Relaxed structures from a DFT study of interstitial O in amorphous In-Ga oxide (In:Ga = 3:1)

They can include metastable forms and reference structures, such as a clean host or a free molecule. Learned potentials proposed many of the starting structures, and made any amorphous part.

A periodic cell (Ga18In54O109, charge -2), relaxed in HSE06:
181
Lattice="13.2113 0 0 0 13.2113 0 0 0 13.2113" pbc="T T T"
O 12.374 11.569 0.021
In 5.109 2.69 0.057
In 6.215 7.594 0.198
O 1.757 12.121 0.253
O 11.688 1.184 0.395
O 12.127 8.816 0.524
O 1.058 1.506 0.631
O 3.105 3.6 0.621
O 9.602 3.657 0.617
In 8.477 9.986 0.623
In 7.818 0.427 0.782
In 5.383 11.069 0.846
O 7.668 6.067 0.895
O 1.584 6.874 1
O 12.208 5.605 1.156
In 0.635 10.539 1.184
In 2.779 0.338 1.3
O 5.921 3.984 1.406
In 10.967 12.231 1.445
O 7.271 11.693 1.537
In 3.226 8.118 1.585
O 5.049 6.957 1.841
O 7.504 8.462 1.834
Ga 12.878 1.767 1.855
O 10.149 7.186 1.921
O 6.698 1.539 2.131
O 4.69 9.612 2.074
O 9.347 0.11 2.209
Ga 0.359 6.324 2.223
O 4.39 12.419 2.198
In 10.735 4.66 2.271
O 9.686 10.499 2.266
Ga 2.659 3.367 2.356
Ga 5.125 5.277 2.462
Ga 8.431 6.745 2.46
In 11.197 8.994 2.567
O 2.017 9.99 2.643
O 12.338 10.796 2.617
O 12.19 0.297 2.834
O 3.613 1.741 2.767
O 11.693 2.881 2.775
In 7.324 3.348 3.013
O 1.113 2.571 3.103
O 3.507 4.759 3.136
O 8.858 4.875 3.118
O 12.882 7.795 3.181
Ga 8.582 11.803 3.319
In 6.213 8.939 3.407
O 1.748 12.682 3.431
In 5.455 0.561 3.517
O 0.8 5.231 3.643
O 2.714 7.564 3.618
In 3.413 11.196 3.754
O 6.272 4.959 3.876
In 10.643 1.132 4.093
In 13.032 12.063 4.13
O 8.077 7.359 4.208
O 8.866 2.37 4.27
In 1.237 8.917 4.287
In 2.332 1.217 4.41
O 11.305 5.131 4.376
O 7.208 12.776 4.38
O 7.996 10.135 4.48
O 9.957 12.302 4.487
In 12.985 3.624 4.551
O 10.738 8.6 4.603
O 5.263 10.504 4.633
In 2.546 5.809 4.717
O 6.016 2.205 4.831
O 5.492 7.689 4.886
In 12.003 6.991 5.017
Ga 9.007 8.694 5.097
O 3.951 13.204 5.077
In 9.73 4.03 5.376
O 0.149 10.489 5.37
O 11.403 2.618 5.549
In 6.801 6.2 5.488
O 2.685 10.032 5.454
O 3.096 3.724 5.587
O 0.712 7.391 5.703
O 12.087 13.156 5.659
In 7.72 1.251 5.754
O 1.117 1.954 5.849
Ga 4.851 3.197 5.867
In 6.859 11.207 5.936
In 4.39 8.962 6.005
O 8.696 5.578 6.451
In 10.371 12.09 6.484
O 0.498 4.42 6.561
O 5.826 4.58 6.58
O 3.253 6.539 6.554
O 9.404 0.648 6.826
O 11.373 6.354 6.946
O 9.003 8.422 6.931
O 8.505 2.943 6.985
O 6.358 13.075 6.997
In 12.732 1.285 7.075
Ga 1.951 3.282 7.097
In 1.252 10.926 7.065
In 4.274 0.007 7.219
O 4.288 2.066 7.282
O 5.932 9.831 7.276
In 1.762 7.782 7.448
O 8.443 11.305 7.489
Ga 12.704 5.37 7.739
O 6.36 6.875 7.678
Ga 9.753 6.886 7.688
O 11.321 10.944 7.846
O 3.138 11.619 7.783
In 4.579 5.72 7.94
O 3.514 8.806 7.878
In 7.654 4.513 8.075
O 0.569 9.309 8.212
O 0.496 12.703 8.165
Ga 9.588 1.87 8.28
Ga 6.501 8.51 8.444
O 11.415 1.899 8.539
O 1.035 2.165 8.451
O 2.989 4.219 8.496
In 9.636 9.857 8.568
O 0.647 6.49 8.702
Ga 4.053 10.316 8.871
In 7.249 12.624 8.854
O 8.923 5.974 9.139
O 5.902 4.297 9.166
O 11.93 4.571 9.157
O 10.577 7.983 9.162
In 4.425 2.682 9.314
Ga 1.57 0.446 9.517
O 8.807 0.676 9.536
O 5.304 11.668 9.482
O 3.399 0.785 9.618
O 8.816 3.266 9.554
O 7.898 9.022 9.588
In 12.437 11.516 9.601
In 12.649 8.114 9.652
O 6.049 1.291 9.788
O 5.309 8.872 9.861
In 12.801 2.833 10.019
O 4.124 6.314 9.992
In 2.087 5.488 10.065
In 10.231 4.619 10.293
O 10.319 10.768 10.331
O 3.064 9.779 10.355
O 1.188 12.168 10.672
In 8.73 7.476 10.78
O 12.822 9.802 10.842
O 7.596 11.973 10.84
O 11.696 13.065 10.829
In 7.658 2.031 10.928
O 1.956 7.359 10.918
Ga 3.747 8.064 10.877
In 6.344 10.351 10.91
O 0.872 1.476 11.019
In 5.666 5.17 11.032
In 4.869 0.118 11.148
O 1.106 4.077 11.084
In 9.652 12.614 11.105
O 4.32 3.518 11.343
O 11.221 3.153 11.407
O 6.863 6.766 11.535
O 12.313 7.056 11.511
In 2.439 10.969 11.835
O 9.611 5.786 11.931
O 7.163 3.857 11.97
In 11.204 10.054 12.146
In 2.153 2.712 12.238
O 4.577 11.526 12.198
In 0.008 0.056 12.322
O 9.071 1.185 12.367
O 9.585 8.58 12.418
O 6.362 1.088 12.528
In 0.751 7.776 12.536
O 4.277 7.923 12.639
O 3.653 1.148 12.696
Ga 10.49 2.324 12.845
O 6.661 9.675 12.82
Ga 8.346 4.803 13.017
O 9.71 11.505 12.969
O 1.857 9.414 13.135
In 10.993 6.993 13.165
